Relaxed structures: I4/mmm VNi3(101) on F-43m CdSe(110)

6 cells of VNi3(101) on 3 of CdSe(110), with [11-1] along [1-10]; the film is strained by +0.0% and −4.3% in the plane and +2.5% along its normal. The learned potential PET-MAD placed the film on the substrate, for up to three pairs of terminations. DFT then relaxed up to 6 Å on each side of the interface, with the rest of the substrate held and the rest of the film rigid, and the same atoms of each slab alone.

The interface (33 Cd, 72 Ni, 33 Se and 24 V atoms), relaxed in r2SCAN+rVV10:
162
Lattice="4.3211 0 0 0 18.3327 0 0 0 50.4" pbc="T T F"
Se 2.166 1.693 7.664
Se 2.166 7.804 7.664
Se 2.166 13.915 7.664
Cd 0.005 0.479 8.396
Cd 0.005 6.59 8.396
Cd 0.005 12.701 8.396
Cd 2.165 3.071 9.889
Cd 2.165 9.182 9.889
Cd 2.165 15.293 9.889
Se 0.004 4.598 10.058
Se 0.004 10.708 10.058
Se 0.004 16.819 10.058
Se 2.165 1.574 12.126
Se 2.165 7.685 12.126
Se 2.165 13.796 12.126
Cd 0.005 0.041 12.215
Cd 0.005 6.152 12.215
Cd 0.005 12.263 12.215
Cd 2.161 3.055 14.32
Se 0 4.583 14.32
Cd 2.161 9.166 14.32
Se 0 10.694 14.32
Cd 2.161 15.277 14.32
Se 0 16.805 14.32
Cd 0 0 16.481
Se 2.161 1.528 16.481
Cd 0 6.111 16.481
Se 2.161 7.639 16.481
Cd 0 12.222 16.481
Se 2.161 13.749 16.481
Cd 2.161 3.055 18.642
Se 0 4.583 18.642
Cd 2.161 9.166 18.642
Se 0 10.694 18.642
Cd 2.161 15.277 18.642
Se 0 16.805 18.642
Cd 0 0 20.802
Se 2.161 1.528 20.802
Cd 0 6.111 20.802
Se 2.161 7.639 20.802
Cd 0 12.222 20.802
Se 2.161 13.749 20.802
Cd 2.161 3.055 22.963
Se 0 4.583 22.963
Cd 2.161 9.166 22.963
Se 0 10.694 22.963
Cd 2.161 15.277 22.963
Se 0 16.805 22.963
Cd 0.061 0.069 25.069
Cd 4.188 6.118 25.092
Se 2.033 7.629 25.112
Cd 4.31 12.253 25.063
Se 2.152 13.743 25.118
Se 2.215 1.589 25.195
Se 3.94 10.653 27.107
Se 0.256 16.802 27.141
Cd 1.761 9.148 27.248
Cd 2.426 15.294 27.214
Cd 2.169 3.218 27.268
Se 4.306 4.796 27.337
Cd 2.631 5.31 29.568
Cd 3.926 11.434 29.595
Cd 0.929 17.542 29.586
Se 3.74 2.205 29.812
Se 1.047 8.361 29.857
Se 2.37 14.5 29.863
Ni 1.658 1.397 30.875
Ni 0.421 4.283 30.891
Ni 3.211 7.511 30.875
Ni 1.778 10.45 30.927
Ni 0.254 13.64 30.888
Ni 3.123 16.575 30.942
V 1.05 6.479 31.615
V 2.414 12.625 31.634
V 3.813 0.418 31.651
V 2.512 3.483 31.733
V 3.916 9.617 31.75
V 0.964 15.75 31.759
Ni 3.21 5.617 32.39
Ni 0.277 11.755 32.415
Ni 1.677 17.879 32.433
Ni 1.784 8.654 32.549
Ni 0.33 2.548 32.568
Ni 3.174 14.783 32.569
Ni 2.471 1.647 33.297
Ni 1.037 4.721 33.264
Ni 3.947 7.733 33.269
Ni 2.453 10.839 33.271
Ni 1.019 13.866 33.287
Ni 3.858 16.962 33.283
Ni 0.304 0.734 34.105
Ni 3.19 3.817 34.088
Ni 1.781 6.829 34.076
Ni 0.299 9.919 34.079
Ni 3.184 12.95 34.087
Ni 1.71 16.043 34.089
V 1.031 2.882 34.896
V 3.917 5.936 34.889
V 2.479 8.979 34.879
V 1.015 12.049 34.893
V 3.897 15.1 34.89
V 2.449 18.166 34.903
Ni 3.177 1.966 35.677
Ni 1.737 5.016 35.673
Ni 0.304 8.069 35.664
Ni 3.17 11.122 35.671
Ni 1.731 14.185 35.669
Ni 0.283 17.238 35.68
Ni 1.029 1.051 36.484
Ni 3.909 4.106 36.484
Ni 2.469 7.162 36.484
Ni 1.029 10.217 36.484
Ni 3.909 13.273 36.484
Ni 2.469 16.328 36.484
Ni 3.209 0.145 37.29
Ni 1.768 3.201 37.29
Ni 0.328 6.256 37.29
Ni 3.209 9.312 37.29
Ni 1.768 12.367 37.29
Ni 0.328 15.422 37.29
V 3.927 2.283 38.074
V 2.487 5.338 38.074
V 1.046 8.393 38.074
V 3.927 11.449 38.074
V 2.487 14.504 38.074
V 1.046 17.56 38.074
Ni 1.771 1.367 38.866
Ni 0.33 4.423 38.866
Ni 3.211 7.478 38.866
Ni 1.771 10.534 38.866
Ni 0.33 13.589 38.866
Ni 3.211 16.645 38.866
Ni 3.936 0.457 39.649
Ni 2.496 3.512 39.649
Ni 1.056 6.568 39.649
Ni 3.936 9.623 39.649
Ni 2.496 12.679 39.649
Ni 1.056 15.734 39.649
Ni 0.344 2.603 40.43
Ni 3.225 5.658 40.43
Ni 1.785 8.714 40.43
Ni 0.344 11.769 40.43
Ni 3.225 14.825 40.43
Ni 1.785 17.88 40.43
V 2.512 1.687 41.325
V 1.072 4.742 41.325
V 3.953 7.797 41.325
V 2.512 10.853 41.325
V 1.072 13.908 41.325
V 3.953 16.964 41.325
Ni 0.33 0.754 41.974
Ni 3.21 3.809 41.974
Ni 1.77 6.865 41.974
Ni 0.33 9.92 41.974
Ni 3.21 12.976 41.974
Ni 1.77 16.031 41.974
Ni 1.042 2.921 42.784
Ni 3.923 5.977 42.784
Ni 2.483 9.032 42.784
Ni 1.042 12.088 42.784
Ni 3.923 15.143 42.784
Ni 2.483 18.199 42.784

The strained slab of I4/mmm VNi3(101) alone (72 Ni and 24 V atoms), relaxed in r2SCAN+rVV10:
96
Lattice="4.3211 0 0 0 18.3327 0 0 0 25.6" pbc="T T F"
Ni 1.778 1.365 6.859
Ni 0.338 4.42 6.859
Ni 3.218 7.476 6.859
Ni 1.778 10.531 6.86
Ni 0.337 13.587 6.86
Ni 3.219 16.642 6.859
V 3.913 0.442 7.643
V 2.474 3.497 7.643
V 1.032 6.553 7.643
V 3.913 9.608 7.643
V 2.473 12.663 7.643
V 1.033 15.719 7.643
Ni 3.158 5.618 8.349
Ni 1.718 8.674 8.35
Ni 0.277 11.729 8.35
Ni 3.158 14.785 8.35
Ni 1.718 17.84 8.349
Ni 0.278 2.563 8.35
Ni 2.465 1.661 9.179
Ni 1.024 4.717 9.178
Ni 3.905 7.772 9.179
Ni 2.465 10.828 9.179
Ni 1.025 13.883 9.179
Ni 3.905 16.939 9.179
Ni 0.314 0.753 9.997
Ni 3.195 3.808 9.997
Ni 1.755 6.864 9.997
Ni 0.314 9.919 9.997
Ni 3.195 12.975 9.997
Ni 1.754 16.03 9.997
V 1.026 2.887 10.806
V 3.907 5.942 10.806
V 2.466 8.998 10.806
V 1.026 12.053 10.806
V 3.907 15.109 10.806
V 2.466 18.164 10.806
Ni 3.183 1.968 11.582
Ni 1.743 5.024 11.582
Ni 0.303 8.079 11.582
Ni 3.183 11.135 11.582
Ni 1.743 14.19 11.582
Ni 0.303 17.246 11.582
Ni 1.037 1.06 12.396
Ni 3.917 4.115 12.396
Ni 2.477 7.17 12.396
Ni 1.037 10.226 12.396
Ni 3.917 13.281 12.396
Ni 2.477 16.337 12.396
Ni 3.216 0.154 13.203
Ni 1.776 3.209 13.203
Ni 0.336 6.265 13.203
Ni 3.216 9.32 13.203
Ni 1.776 12.376 13.203
Ni 0.336 15.431 13.203
V 3.935 2.291 13.987
V 2.495 5.347 13.987
V 1.054 8.402 13.987
V 3.935 11.458 13.987
V 2.495 14.513 13.987
V 1.054 17.569 13.987
Ni 1.779 1.376 14.779
Ni 0.338 4.431 14.779
Ni 3.219 7.487 14.779
Ni 1.779 10.542 14.779
Ni 0.338 13.598 14.779
Ni 3.219 16.653 14.779
Ni 3.944 0.466 15.562
Ni 2.504 3.521 15.562
Ni 1.063 6.577 15.562
Ni 3.944 9.632 15.562
Ni 2.504 12.688 15.562
Ni 1.063 15.743 15.562
Ni 0.352 2.612 16.343
Ni 3.233 5.667 16.343
Ni 1.793 8.723 16.343
Ni 0.352 11.778 16.343
Ni 3.233 14.833 16.343
Ni 1.793 17.889 16.343
V 2.52 1.695 17.238
V 1.08 4.751 17.238
V 3.961 7.806 17.238
V 2.52 10.862 17.238
V 1.08 13.917 17.238
V 3.961 16.973 17.238
Ni 0.338 0.763 17.887
Ni 3.218 3.818 17.887
Ni 1.778 6.874 17.887
Ni 0.338 9.929 17.887
Ni 3.218 12.985 17.887
Ni 1.778 16.04 17.887
Ni 1.05 2.93 18.696
Ni 3.931 5.986 18.696
Ni 2.491 9.041 18.696
Ni 1.05 12.097 18.696
Ni 3.931 15.152 18.696
Ni 2.491 18.207 18.696

The interface (33 Cd, 72 Ni, 33 Se and 24 V atoms), relaxed in r2SCAN+rVV10:
162
Lattice="4.3211 0 0 0 18.3327 0 0 0 48" pbc="T T F"
Se 2.166 1.693 6.574
Se 2.166 7.804 6.574
Se 2.166 13.915 6.574
Cd 0.005 0.479 7.306
Cd 0.005 6.59 7.306
Cd 0.005 12.701 7.306
Cd 2.165 3.071 8.799
Cd 2.165 9.182 8.799
Cd 2.165 15.293 8.799
Se 0.004 4.598 8.968
Se 0.004 10.708 8.968
Se 0.004 16.819 8.968
Se 2.165 1.574 11.036
Se 2.165 7.685 11.036
Se 2.165 13.796 11.036
Cd 0.005 0.041 11.125
Cd 0.005 6.152 11.125
Cd 0.005 12.263 11.125
Cd 2.161 3.055 13.231
Se 0 4.583 13.231
Cd 2.161 9.166 13.231
Se 0 10.694 13.231
Cd 2.161 15.277 13.231
Se 0 16.805 13.231
Cd 0 0 15.391
Se 2.161 1.528 15.391
Cd 0 6.111 15.391
Se 2.161 7.639 15.391
Cd 0 12.222 15.391
Se 2.161 13.749 15.391
Cd 2.161 3.055 17.552
Se 0 4.583 17.552
Cd 2.161 9.166 17.552
Se 0 10.694 17.552
Cd 2.161 15.277 17.552
Se 0 16.805 17.552
Cd 0 0 19.712
Se 2.161 1.528 19.712
Cd 0 6.111 19.712
Se 2.161 7.639 19.712
Cd 0 12.222 19.712
Se 2.161 13.749 19.712
Cd 2.161 3.055 21.873
Se 0 4.583 21.873
Cd 2.161 9.166 21.873
Se 0 10.694 21.873
Cd 2.161 15.277 21.873
Se 0 16.805 21.873
Cd 4.271 0.034 23.959
Se 2.108 1.512 24.026
Cd 4.255 6.256 23.95
Cd 0.124 12.195 24.016
Se 2.267 13.705 23.986
Se 2.104 7.767 24.172
Se 4.068 4.612 26.036
Se 0.1 16.693 25.972
Cd 1.897 3.093 26.09
Cd 2.26 15.19 26.133
Se 0.039 10.866 26.227
Cd 2.25 9.14 26.501
Cd 3.098 5.202 28.414
Cd 1.602 11.308 28.36
Cd 0.178 17.428 28.438
Se 1.655 2.081 28.71
Se 0.221 8.12 28.722
Se 3.019 14.284 28.723
Ni 2.369 9.013 29.389
Ni 0.896 15.141 29.549
Ni 2.352 0 29.621
Ni 3.824 2.919 29.567
Ni 0.953 6.082 29.622
Ni 3.778 12.188 29.576
Ni 1.673 3.853 30.335
Ni 0.208 9.93 30.328
Ni 3.069 16.069 30.332
Ni 0.225 0.792 30.448
Ni 3.138 6.919 30.422
Ni 1.654 13.014 30.401
V 2.379 10.857 31.093
V 0.934 16.984 31.149
V 2.417 1.725 31.25
V 3.846 4.771 31.154
V 0.989 7.836 31.232
V 3.845 13.924 31.23
Ni 0.211 11.765 31.923
Ni 0.243 2.651 31.995
Ni 1.674 5.674 31.958
Ni 3.112 8.765 31.961
Ni 1.665 14.858 31.984
Ni 3.089 17.885 31.955
Ni 0.944 0.475 32.78
Ni 2.408 3.56 32.78
Ni 3.841 6.598 32.775
Ni 0.966 9.665 32.777
Ni 2.378 12.682 32.757
Ni 3.834 15.769 32.771
Ni 3.124 1.39 33.571
Ni 0.258 4.458 33.58
Ni 1.695 7.504 33.573
Ni 3.137 10.562 33.567
Ni 0.236 13.601 33.561
Ni 1.69 16.668 33.577
V 0.971 2.31 34.373
V 2.414 5.367 34.381
V 3.853 8.424 34.364
V 0.969 11.471 34.37
V 2.406 14.522 34.366
V 3.85 17.582 34.377
Ni 1.688 0.17 35.167
Ni 3.128 3.226 35.167
Ni 0.247 6.281 35.167
Ni 1.688 9.336 35.167
Ni 3.128 12.392 35.167
Ni 0.247 15.447 35.167
Ni 3.864 1.077 35.973
Ni 0.983 4.133 35.973
Ni 2.423 7.188 35.973
Ni 3.864 10.244 35.973
Ni 0.983 13.299 35.973
Ni 2.423 16.355 35.973
Ni 1.717 1.984 36.763
Ni 3.157 5.04 36.763
Ni 0.276 8.095 36.763
Ni 1.717 11.151 36.763
Ni 3.157 14.206 36.763
Ni 0.276 17.262 36.763
V 3.88 2.899 37.54
V 1 5.955 37.54
V 2.44 9.01 37.54
V 3.88 12.065 37.54
V 1 15.121 37.54
V 2.44 18.176 37.54
Ni 0.279 0.763 38.349
Ni 1.719 3.819 38.349
Ni 3.159 6.874 38.349
Ni 0.279 9.93 38.349
Ni 1.719 12.985 38.349
Ni 3.159 16.041 38.349
Ni 2.435 1.672 39.155
Ni 3.876 4.728 39.155
Ni 0.995 7.783 39.155
Ni 2.435 10.839 39.155
Ni 3.876 13.894 39.155
Ni 0.995 16.95 39.155
Ni 0.298 2.577 39.969
Ni 1.738 5.633 39.969
Ni 3.179 8.688 39.969
Ni 0.298 11.744 39.969
Ni 1.738 14.799 39.969
Ni 3.179 17.855 39.969
V 1.005 0.446 40.718
V 2.445 3.502 40.718
V 3.885 6.557 40.718
V 1.005 9.613 40.718
V 2.445 12.668 40.718
V 3.885 15.723 40.718
Ni 3.124 1.377 41.463
Ni 0.243 4.433 41.463
Ni 1.683 7.488 41.463
Ni 3.124 10.543 41.463
Ni 0.243 13.599 41.463
Ni 1.683 16.654 41.463

The strained slab of I4/mmm VNi3(101) alone (72 Ni and 24 V atoms), relaxed in r2SCAN+rVV10:
96
Lattice="4.3211 0 0 0 18.3327 0 0 0 25.6" pbc="T T F"
Ni 3.867 2.94 6.864
Ni 0.989 5.995 6.864
Ni 2.428 9.051 6.864
Ni 3.868 12.104 6.864
Ni 0.988 15.163 6.864
Ni 2.427 18.215 6.864
Ni 0.274 0.768 7.68
Ni 1.714 3.823 7.68
Ni 3.156 6.88 7.68
Ni 0.274 9.933 7.681
Ni 1.715 12.99 7.68
Ni 3.155 16.044 7.681
V 2.405 1.7 8.332
V 3.846 4.755 8.331
V 0.966 7.811 8.333
V 2.406 10.867 8.332
V 3.846 13.922 8.332
V 0.965 16.977 8.332
Ni 0.243 2.622 9.23
Ni 1.684 5.677 9.229
Ni 3.124 8.733 9.23
Ni 0.243 11.788 9.229
Ni 1.683 14.844 9.23
Ni 3.124 17.899 9.23
Ni 0.968 0.475 10.024
Ni 2.408 3.53 10.024
Ni 3.849 6.586 10.024
Ni 0.968 9.641 10.024
Ni 2.408 12.697 10.024
Ni 3.848 15.752 10.024
Ni 3.136 1.385 10.811
Ni 0.256 4.441 10.811
Ni 1.696 7.496 10.811
Ni 3.136 10.552 10.811
Ni 0.256 13.607 10.811
Ni 1.696 16.663 10.811
V 0.974 2.303 11.589
V 2.414 5.358 11.589
V 3.855 8.414 11.589
V 0.974 11.469 11.589
V 2.414 14.524 11.589
V 3.854 17.58 11.589
Ni 1.694 0.167 12.404
Ni 3.134 3.222 12.404
Ni 0.254 6.278 12.404
Ni 1.694 9.333 12.404
Ni 3.134 12.389 12.404
Ni 0.254 15.444 12.404
Ni 3.87 1.074 13.21
Ni 0.989 4.13 13.21
Ni 2.429 7.185 13.21
Ni 3.87 10.24 13.21
Ni 0.989 13.296 13.21
Ni 2.429 16.351 13.21
Ni 1.723 1.981 13.999
Ni 3.163 5.037 13.999
Ni 0.283 8.092 13.999
Ni 1.723 11.147 13.999
Ni 3.163 14.203 13.999
Ni 0.283 17.258 13.999
V 3.886 2.896 14.777
V 1.006 5.951 14.777
V 2.446 9.007 14.777
V 3.886 12.062 14.777
V 1.006 15.117 14.777
V 2.446 18.173 14.777
Ni 0.285 0.76 15.585
Ni 1.725 3.815 15.585
Ni 3.166 6.871 15.585
Ni 0.285 9.926 15.585
Ni 1.725 12.982 15.585
Ni 3.166 16.037 15.585
Ni 2.442 1.669 16.391
Ni 3.882 4.724 16.391
Ni 1.001 7.78 16.391
Ni 2.442 10.835 16.391
Ni 3.882 13.891 16.391
Ni 1.001 16.946 16.391
Ni 0.304 2.574 17.206
Ni 1.744 5.629 17.206
Ni 3.185 8.685 17.206
Ni 0.304 11.74 17.206
Ni 1.744 14.796 17.206
Ni 3.185 17.851 17.206
V 1.011 0.443 17.955
V 2.451 3.498 17.955
V 3.892 6.554 17.955
V 1.011 9.609 17.955
V 2.451 12.665 17.955
V 3.892 15.72 17.955
Ni 3.13 1.374 18.699
Ni 0.249 4.429 18.699
Ni 1.689 7.485 18.699
Ni 3.13 10.54 18.699
Ni 0.249 13.596 18.699
Ni 1.689 16.651 18.699

The interface (33 Cd, 72 Ni, 33 Se and 24 V atoms), relaxed in r2SCAN+rVV10:
162
Lattice="4.3211 0 0 0 18.3327 0 0 0 50.4" pbc="T T F"
Se 2.166 1.693 7.499
Se 2.166 7.804 7.499
Se 2.166 13.915 7.499
Cd 0.005 0.479 8.231
Cd 0.005 6.59 8.231
Cd 0.005 12.701 8.231
Cd 2.165 3.071 9.724
Cd 2.165 9.182 9.724
Cd 2.165 15.293 9.724
Se 0.004 4.598 9.893
Se 0.004 10.708 9.893
Se 0.004 16.819 9.893
Cd 0.005 0.041 12.05
Se 2.165 1.574 11.961
Cd 0.005 6.152 12.05
Se 2.165 7.685 11.961
Cd 0.005 12.263 12.05
Se 2.165 13.796 11.961
Cd 2.161 3.055 14.156
Se 0 4.583 14.156
Cd 2.161 9.166 14.156
Se 0 10.694 14.156
Cd 2.161 15.277 14.156
Se 0 16.805 14.156
Cd 0 0 16.316
Se 2.161 1.528 16.316
Cd 0 6.111 16.316
Se 2.161 7.639 16.316
Cd 0 12.222 16.316
Se 2.161 13.749 16.316
Cd 2.161 3.055 18.477
Se 0 4.583 18.477
Cd 2.161 9.166 18.477
Se 0 10.694 18.477
Cd 2.161 15.277 18.477
Se 0 16.805 18.477
Cd 0 0 20.637
Se 2.161 1.528 20.637
Cd 0 6.111 20.637
Se 2.161 7.639 20.637
Cd 0 12.222 20.637
Se 2.161 13.749 20.637
Cd 2.161 3.055 22.798
Se 0 4.583 22.798
Cd 2.161 9.166 22.798
Se 0 10.694 22.798
Cd 2.161 15.277 22.798
Se 0 16.805 22.798
Cd 4.258 0.059 24.918
Cd 0.025 6.164 24.888
Se 2.196 13.707 24.908
Se 2.1 1.574 25.019
Se 2.188 7.664 24.978
Cd 0.04 12.201 24.954
Cd 2.172 15.331 26.946
Se 4.084 4.585 26.972
Cd 2.406 9.147 27.143
Se 0.233 10.689 27.093
Se 0.021 16.884 27.084
Cd 1.919 3.055 27.239
Se 2.842 13.93 29.168
Cd 4.252 5.495 29.402
Cd 1.072 11.777 29.355
Cd 3.051 17.463 29.37
Se 0.948 2.074 29.646
Se 2.153 8.115 29.632
V 0.85 0.094 31.248
V 3.548 3.216 31.21
V 3.401 12.581 31.227
V 2.181 15.276 31.189
V 2.114 6.206 31.258
V 0.698 9.384 31.279
Ni 1.468 2.353 31.942
Ni 4.314 5.357 31.926
Ni 2.905 8.448 31.925
Ni 1.298 11.573 31.888
Ni 2.954 17.516 31.881
Ni 0.021 14.556 32.014
Ni 3.513 10.645 32.647
Ni 3.636 1.386 32.66
Ni 0.734 7.529 32.708
Ni 0.797 16.67 32.727
Ni 2.18 4.471 32.758
Ni 2.118 13.651 32.857
Ni 1.485 0.504 33.524
Ni 0.019 3.547 33.526
Ni 2.899 6.625 33.537
Ni 1.414 9.704 33.508
Ni 4.294 12.729 33.584
Ni 2.922 15.796 33.577
V 3.592 8.78 34.32
V 3.635 17.925 34.33
V 2.203 2.631 34.354
V 0.734 5.708 34.358
V 2.16 11.805 34.368
V 0.726 14.886 34.411
Ni 0.028 1.722 35.134
Ni 2.895 4.785 35.143
Ni 1.44 7.853 35.134
Ni 4.319 10.888 35.139
Ni 1.455 17.02 35.147
Ni 2.893 13.959 35.181
Ni 2.197 0.824 35.935
Ni 0.75 3.876 35.927
Ni 3.621 6.945 35.928
Ni 2.181 9.987 35.94
Ni 0.745 13.036 35.95
Ni 3.622 16.118 35.952
Ni 2.915 2.969 36.759
Ni 1.475 6.025 36.759
Ni 0.035 9.08 36.759
Ni 2.915 12.135 36.759
Ni 1.475 15.191 36.759
Ni 0.035 18.246 36.759
V 0.76 2.052 37.556
V 3.641 5.107 37.556
V 2.2 8.163 37.556
V 0.76 11.218 37.556
V 3.641 14.274 37.556
V 2.2 17.329 37.556
Ni 2.923 1.136 38.326
Ni 1.483 4.192 38.326
Ni 0.042 7.247 38.326
Ni 2.923 10.303 38.326
Ni 1.483 13.358 38.326
Ni 0.042 16.413 38.326
Ni 0.778 0.227 39.131
Ni 3.658 3.282 39.131
Ni 2.218 6.338 39.131
Ni 0.778 9.393 39.131
Ni 3.658 12.449 39.131
Ni 2.218 15.504 39.131
Ni 1.509 2.376 39.902
Ni 0.069 5.431 39.902
Ni 2.949 8.487 39.902
Ni 1.509 11.542 39.902
Ni 0.069 14.598 39.902
Ni 2.949 17.653 39.902
V 3.663 1.448 40.783
V 2.222 4.504 40.783
V 0.782 7.559 40.783
V 3.663 10.615 40.783
V 2.222 13.67 40.783
V 0.782 16.726 40.783
Ni 1.521 0.548 41.48
Ni 0.081 3.604 41.48
Ni 2.962 6.659 41.48
Ni 1.521 9.715 41.48
Ni 0.081 12.77 41.48
Ni 2.962 15.826 41.48
Ni 2.243 2.677 42.316
Ni 0.803 5.732 42.316
Ni 3.684 8.787 42.316
Ni 2.243 11.843 42.316
Ni 0.803 14.898 42.316
Ni 3.684 17.954 42.316
Ni 0.085 1.778 42.951
Ni 2.965 4.833 42.951
Ni 1.525 7.889 42.951
Ni 0.085 10.944 42.951
Ni 2.965 14 42.951
Ni 1.525 17.055 42.951

The strained slab of I4/mmm VNi3(101) alone (72 Ni and 24 V atoms), relaxed in r2SCAN+rVV10:
96
Lattice="4.3211 0 0 0 18.3327 0 0 0 25.6" pbc="T T F"
V 0.765 0.188 6.974
V 3.646 3.243 6.974
V 2.206 6.299 6.974
V 0.765 9.354 6.974
V 3.646 12.41 6.974
V 2.206 15.465 6.974
Ni 1.406 2.321 7.553
Ni 4.287 5.376 7.553
Ni 2.847 8.432 7.553
Ni 1.406 11.487 7.553
Ni 4.287 14.543 7.553
Ni 2.847 17.598 7.553
Ni 3.577 1.403 8.376
Ni 2.137 4.459 8.376
Ni 0.696 7.514 8.376
Ni 3.577 10.57 8.376
Ni 2.137 13.625 8.376
Ni 0.696 16.681 8.376
Ni 1.448 0.508 9.2
Ni 0.007 3.563 9.2
Ni 2.888 6.619 9.2
Ni 1.448 9.674 9.2
Ni 0.007 12.73 9.2
Ni 2.888 15.785 9.2
V 2.174 2.65 10.028
V 0.734 5.705 10.028
V 3.615 8.761 10.028
V 2.174 11.816 10.028
V 0.734 14.872 10.028
V 3.615 17.927 10.028
Ni 0.018 1.734 10.804
Ni 2.899 4.789 10.804
Ni 1.459 7.844 10.804
Ni 0.018 10.9 10.804
Ni 2.899 13.955 10.804
Ni 1.459 17.011 10.804
Ni 2.192 0.826 11.596
Ni 0.752 3.882 11.596
Ni 3.633 6.937 11.596
Ni 2.192 9.993 11.596
Ni 0.752 13.048 11.596
Ni 3.633 16.104 11.596
Ni 2.92 2.97 12.418
Ni 1.48 6.025 12.418
Ni 0.039 9.081 12.418
Ni 2.92 12.136 12.418
Ni 1.48 15.191 12.418
Ni 0.039 18.247 12.418
V 0.765 2.052 13.215
V 3.645 5.108 13.215
V 2.205 8.163 13.215
V 0.765 11.219 13.215
V 3.645 14.274 13.215
V 2.205 17.33 13.215
Ni 2.928 1.137 13.985
Ni 1.487 4.192 13.985
Ni 0.047 7.248 13.985
Ni 2.928 10.303 13.985
Ni 1.487 13.359 13.985
Ni 0.047 16.414 13.985
Ni 0.782 0.227 14.79
Ni 3.663 3.283 14.79
Ni 2.223 6.338 14.79
Ni 0.782 9.394 14.79
Ni 3.663 12.449 14.79
Ni 2.223 15.505 14.79
Ni 1.514 2.376 15.56
Ni 0.073 5.432 15.56
Ni 2.954 8.487 15.56
Ni 1.514 11.543 15.56
Ni 0.073 14.598 15.56
Ni 2.954 17.654 15.56
V 3.667 1.449 16.442
V 2.227 4.505 16.442
V 0.786 7.56 16.442
V 3.667 10.616 16.442
V 2.227 13.671 16.442
V 0.786 16.726 16.442
Ni 1.526 0.549 17.139
Ni 0.086 3.604 17.139
Ni 2.966 6.66 17.139
Ni 1.526 9.715 17.139
Ni 0.086 12.771 17.139
Ni 2.966 15.826 17.139
Ni 2.248 2.677 17.975
Ni 0.807 5.733 17.975
Ni 3.688 8.788 17.975
Ni 2.248 11.844 17.975
Ni 0.807 14.899 17.975
Ni 3.688 17.954 17.975
Ni 0.089 1.778 18.61
Ni 2.97 4.834 18.61
Ni 1.53 7.889 18.61
Ni 0.089 10.945 18.61
Ni 2.97 14 18.61
Ni 1.53 17.056 18.61
